Relaxed structures: I-4 ZnAl2Se4(100) on Pm-3m SrTiO3(100)

1 cell of ZnAl2Se4(100) on 4 of SrTiO3(100), with [010] along [011]; the film is strained by +1.7% and −0.4% in the plane and −0.5% along its normal. The learned potential PET-MAD placed the film on the substrate, for up to three pairs of terminations. DFT then relaxed up to 6 Å on each side of the interface, with the rest of the substrate held and the rest of the film rigid, and the same atoms of each slab alone.

The interface (14 Al, 60 O, 28 Se, 20 Sr, 20 Ti and 7 Zn atoms), relaxed in r2SCAN+rVV10:
149
Lattice="3.902 3.902 0 -7.804 7.804 0 0 0 53.76" pbc="T T F"
O 0.046 1.979 7.032
O -1.913 3.936 7.026
O 1.989 3.936 7.026
O -3.856 5.881 7.032
O 0.046 5.881 7.032
O -5.815 7.838 7.026
O -1.913 7.838 7.026
O -3.856 9.783 7.032
Ti 1.89 1.905 7.119
Ti -2.012 5.807 7.119
Ti 1.89 5.807 7.119
Ti -2.012 9.709 7.119
Sr -0.035 3.886 8.86
Sr 3.867 3.886 8.86
Sr -3.937 7.788 8.86
Sr -0.035 7.788 8.86
O -1.932 1.957 8.96
O -5.834 5.859 8.96
O -1.932 5.859 8.96
O -5.834 9.761 8.96
Ti 1.908 1.948 10.928
O 0.022 1.952 10.91
O -1.923 3.902 10.911
O 1.979 3.902 10.911
Ti -1.994 5.85 10.928
Ti 1.908 5.85 10.928
O -3.88 5.854 10.91
O 0.022 5.854 10.91
O -5.825 7.804 10.911
O -1.923 7.804 10.911
O -3.88 9.755 10.91
Ti -1.994 9.752 10.928
Sr 0 0 12.85
O -1.951 1.951 12.85
O 1.951 1.951 12.85
Sr -3.902 3.902 12.85
Sr 0 3.902 12.85
O -5.853 5.853 12.85
O -1.951 5.853 12.85
Sr -3.902 7.804 12.85
Ti -1.951 1.951 14.801
O 0 1.951 14.801
Ti 1.951 1.951 14.801
O -1.951 3.902 14.801
O 1.951 3.902 14.801
Ti -5.853 5.853 14.801
O -3.902 5.853 14.801
Ti -1.951 5.853 14.801
O 0 5.853 14.801
O -5.853 7.804 14.801
O -1.951 7.804 14.801
O -3.902 9.755 14.801
Sr 0 0 16.752
O -1.951 1.951 16.752
O 1.951 1.951 16.752
Sr -3.902 3.902 16.752
Sr 0 3.902 16.752
O -5.853 5.853 16.752
O -1.951 5.853 16.752
Sr -3.902 7.804 16.752
Ti -1.951 1.951 18.703
O 0 1.951 18.703
Ti 1.951 1.951 18.703
O -1.951 3.902 18.703
O 1.951 3.902 18.703
Ti -5.853 5.853 18.703
O -3.902 5.853 18.703
Ti -1.951 5.853 18.703
O 0 5.853 18.703
O -5.853 7.804 18.703
O -1.951 7.804 18.703
O -3.902 9.755 18.703
O 1.952 1.959 20.631
Sr -3.902 3.902 20.613
Sr 0.002 3.903 20.607
O -1.95 5.86 20.645
O 1.948 5.853 20.638
Sr -7.803 7.803 20.602
Sr -3.901 7.802 20.609
O -1.948 9.742 20.638
Ti -1.947 1.951 22.646
O 0.001 1.992 22.594
O -1.987 3.895 22.604
O 1.995 3.898 22.584
O 0.002 5.814 22.604
O -3.9 5.892 22.604
O -5.895 7.812 22.561
O -1.911 7.807 22.645
O -3.901 9.712 22.596
Ti -5.847 9.752 22.638
Ti -5.848 5.854 22.653
Ti -1.948 5.85 22.66
Sr 0.03 3.894 24.348
Sr -7.796 7.805 24.333
Sr -3.886 3.896 24.382
Sr -3.929 7.807 24.366
O -5.858 5.952 24.541
O -5.855 9.747 24.545
O -1.951 5.814 24.552
O 1.956 5.808 24.552
Se -1.96 7.882 27.09
Se -1.848 3.981 27.162
Al -1.887 5.989 28.418
Zn -1.784 9.303 28.901
Al -1.933 2.603 28.981
Se 0.169 1.96 29.87
Se -3.937 9.838 29.947
Se -3.692 5.896 30.099
Se -0.018 5.968 30.055
Zn 0.129 3.933 31.4
Al -7.722 7.865 31.365
Al -3.854 7.896 31.381
Se -1.961 3.967 32.72
Se -1.821 7.861 32.677
Se 2.094 3.903 32.837
Se -5.793 7.991 32.781
Al -1.874 2.032 34.124
Zn -5.773 5.93 34.13
Al -1.872 5.932 34.118
Se 0.136 1.998 35.432
Se 0.079 6.02 35.517
Se -3.926 9.83 35.484
Se -3.782 5.875 35.575
Al 0.078 0.079 36.876
Zn 0.08 3.979 36.887
Al -3.825 7.885 36.881
Se -1.975 3.977 38.242
Se -1.815 7.851 38.189
Se 2.071 3.923 38.332
Se -5.774 7.971 38.274
Al -1.874 2.032 39.638
Zn -5.773 5.93 39.645
Al -1.872 5.932 39.633
Se 0.136 1.998 40.946
Se 0.079 6.02 41.031
Se -3.926 9.83 40.999
Se -3.794 5.88 41.082
Zn 0.086 3.952 42.387
Al -7.707 7.882 42.391
Al -3.826 7.899 42.403
Se -1.942 4.086 43.733
Se -1.836 7.765 43.702
Se -5.777 7.975 43.815
Se 2.084 3.906 43.874
Al 1.446 5.991 44.806
Zn -5.196 5.852 44.914
Al -1.942 5.959 45.384
Se 0.084 5.86 46.614
Se -3.806 6.024 46.734

The strained slab of I-4 ZnAl2Se4(100) alone (14 Al, 28 Se and 7 Zn atoms), relaxed in r2SCAN+rVV10:
49
Lattice="3.902 3.902 0 -7.804 7.804 0 0 0 33.6" pbc="T T F"
Se -1.957 7.855 6.957
Se -1.799 3.969 7.072
Al -1.891 5.991 8.308
Zn -1.785 9.246 8.778
Al -1.923 2.609 8.882
Se 0.165 1.969 9.805
Se -3.917 9.829 9.862
Se -3.701 5.895 9.992
Se -0.013 5.986 9.958
Zn 0.143 3.958 11.305
Al -7.719 7.856 11.281
Al -3.848 7.886 11.284
Se -1.944 3.97 12.634
Se -1.817 7.858 12.589
Se -5.784 7.985 12.689
Se 2.096 3.901 12.754
Al -1.863 2.031 14.032
Zn -5.762 5.929 14.038
Al -1.862 5.932 14.027
Se 0.147 1.998 15.34
Se 0.09 6.02 15.425
Se -3.915 9.829 15.393
Se -3.771 5.874 15.483
Zn 0.091 3.978 16.796
Al -7.715 7.883 16.784
Al -3.814 7.884 16.789
Se -1.804 7.851 18.097
Se 2.082 3.923 18.24
Se -1.964 3.977 18.15
Se -5.763 7.971 18.182
Al -1.863 2.031 19.546
Al -1.862 5.932 19.541
Zn -5.762 5.929 19.553
Se 0.147 1.998 20.855
Se 0.09 6.02 20.939
Se -3.915 9.829 20.907
Se -3.783 5.879 20.99
Zn 0.097 3.952 22.295
Al -7.696 7.882 22.299
Al -3.815 7.899 22.311
Se -1.931 4.085 23.641
Se -1.825 7.765 23.61
Se -5.766 7.975 23.724
Se 2.095 3.906 23.782
Al 1.457 5.99 24.714
Zn -5.185 5.852 24.822
Al -1.931 5.958 25.292
Se 0.095 5.86 26.523
Se -3.795 6.023 26.643

The interface (14 Al, 60 O, 28 Se, 20 Sr, 20 Ti and 7 Zn atoms), relaxed in r2SCAN+rVV10:
149
Lattice="3.902 3.902 0 -7.804 7.804 0 0 0 53.76" pbc="T T F"
O 1.948 1.948 6.959
O -1.954 5.85 6.959
O 1.948 5.85 6.959
O -1.954 9.752 6.959
Sr -3.898 3.904 7.168
Sr 0.004 3.904 7.168
Sr -7.8 7.806 7.168
Sr -3.898 7.806 7.168
O -0.001 1.949 8.905
Ti -1.95 1.952 8.86
Ti 1.952 1.952 8.86
O -1.952 3.9 8.904
O 1.95 3.9 8.904
Ti -5.852 5.854 8.86
O -3.903 5.851 8.905
Ti -1.95 5.854 8.86
O -0.001 5.851 8.905
O -5.854 7.802 8.904
O -1.952 7.802 8.904
O -3.903 9.753 8.905
Sr 0.002 0.001 10.913
O 1.95 1.949 10.871
Sr -3.9 3.903 10.913
Sr 0.002 3.903 10.913
O -1.952 5.851 10.871
O 1.95 5.851 10.871
Sr -3.9 7.805 10.913
O -1.952 9.753 10.871
Ti -1.951 1.951 12.806
O 0 1.951 12.806
Ti 1.951 1.951 12.806
O -1.951 3.902 12.806
O 1.951 3.902 12.806
Ti -5.853 5.853 12.806
O -3.902 5.853 12.806
Ti -1.951 5.853 12.806
O 0 5.853 12.806
O -5.853 7.804 12.806
O -1.951 7.804 12.806
O -3.902 9.755 12.806
Sr 0 0 14.757
O -1.951 1.951 14.757
O 1.951 1.951 14.757
Sr -3.902 3.902 14.757
Sr 0 3.902 14.757
O -5.853 5.853 14.757
O -1.951 5.853 14.757
Sr -3.902 7.804 14.757
Ti -1.951 1.951 16.708
O 0 1.951 16.708
Ti 1.951 1.951 16.708
O -1.951 3.902 16.708
O 1.951 3.902 16.708
Ti -5.853 5.853 16.708
O -3.902 5.853 16.708
Ti -1.951 5.853 16.708
O 0 5.853 16.708
O -5.853 7.804 16.708
O -1.951 7.804 16.708
O -3.902 9.755 16.708
Sr 0 0 18.659
O -1.951 1.951 18.659
O 1.951 1.951 18.659
Sr -3.902 3.902 18.659
Sr 0 3.902 18.659
O -5.853 5.853 18.659
O -1.951 5.853 18.659
Sr -3.902 7.804 18.659
O -0.022 1.855 20.617
O -1.853 3.92 20.605
O 1.818 3.917 20.595
Ti -5.816 5.821 20.593
O -3.912 5.756 20.605
Ti -1.908 5.823 20.579
Ti 1.984 5.814 20.583
O -0.019 5.989 20.576
O -5.753 7.818 20.603
O -2.081 7.82 20.606
Ti -5.808 9.725 20.607
O -3.911 9.886 20.604
O 1.871 5.872 22.544
O 1.945 1.967 22.553
O -5.843 5.867 22.566
O -1.938 5.874 22.563
Sr -3.871 3.881 22.651
Sr 0.036 3.863 22.652
Sr -7.758 7.783 22.672
Sr -3.867 7.79 22.666
Ti -1.898 1.898 24.379
O -0.062 1.985 24.393
Ti -5.759 5.795 24.421
Ti -1.878 5.792 24.396
Ti -5.766 9.704 24.434
O -3.939 9.782 24.443
O -1.991 3.941 24.493
O 1.92 3.947 24.478
O -3.92 5.901 24.495
O -0.041 5.886 24.539
O -5.887 7.847 24.5
O -1.968 7.849 24.511
Se 1.186 2.117 27.193
Se -2.532 9.927 27.28
Al -6.278 8.04 28.491
Zn 1.719 3.534 28.937
Al -2.395 8.491 29.028
Se -0.291 7.894 29.931
Se -0.463 4.068 30.014
Se -4.383 7.973 30.103
Se 3.659 4.011 30.211
Al -0.37 5.988 31.432
Al -0.409 2.135 31.453
Zn -4.232 5.958 31.475
Se 1.624 2.086 32.754
Se -2.416 9.898 32.795
Se -2.265 5.938 32.904
Se 1.553 6.127 32.858
Zn 1.574 4.059 34.203
Al -6.232 7.963 34.192
Al -2.331 7.965 34.197
Se -0.322 7.931 35.505
Se 3.565 4.003 35.648
Se -0.482 4.057 35.558
Se -4.28 8.051 35.59
Al -0.379 6.012 36.949
Al -0.38 2.112 36.954
Zn -4.279 6.01 36.961
Se 1.629 2.078 38.262
Se 1.573 6.1 38.347
Se -2.433 9.91 38.315
Se -2.288 5.955 38.405
Zn 1.574 4.059 39.718
Al -6.232 7.963 39.706
Al -2.331 7.965 39.712
Se -0.322 7.931 41.02
Se -0.482 4.057 41.072
Se -4.28 8.051 41.105
Se 3.553 4.009 41.155
Al -0.382 2.126 42.476
Zn -4.274 5.983 42.46
Al -0.361 6.011 42.464
Se 1.608 1.992 43.775
Se -2.4 10.019 43.806
Se -2.276 5.937 43.947
Se 1.569 6.104 43.889
Al -2.914 8.021 44.879
Zn 2.15 3.981 44.987
Al -6.301 7.99 45.457
Se -4.276 7.891 46.688
Se 3.541 4.153 46.808
